Relaxed crystal structures

HoTa3O9 (P21/m), relaxed in r2SCAN:
{"group": "P2_1/m", "cell": {"a": 5.232, "b": 7.431, "c": 8.216, "beta": 92.5}, "sites": [["Ho", "2e", 0.0334, 0.25, 0.4346], ["Ta", "2a", 0, 0, 0], ["Ta", "4f", 0.4718, 0.0077, 0.6973], ["O", "2e", 0.1016, 0.25, 0.9781], ["O", "2e", 0.3321, 0.25, 0.6531], ["O", "2e", 0.421, 0.25, 0.3127], ["O", "4f", 0.146, 0.5655, 0.7835], ["O", "4f", 0.2574, 0.5437, 0.4667], ["O", "4f", 0.3272, 0.5571, 0.1191]]}
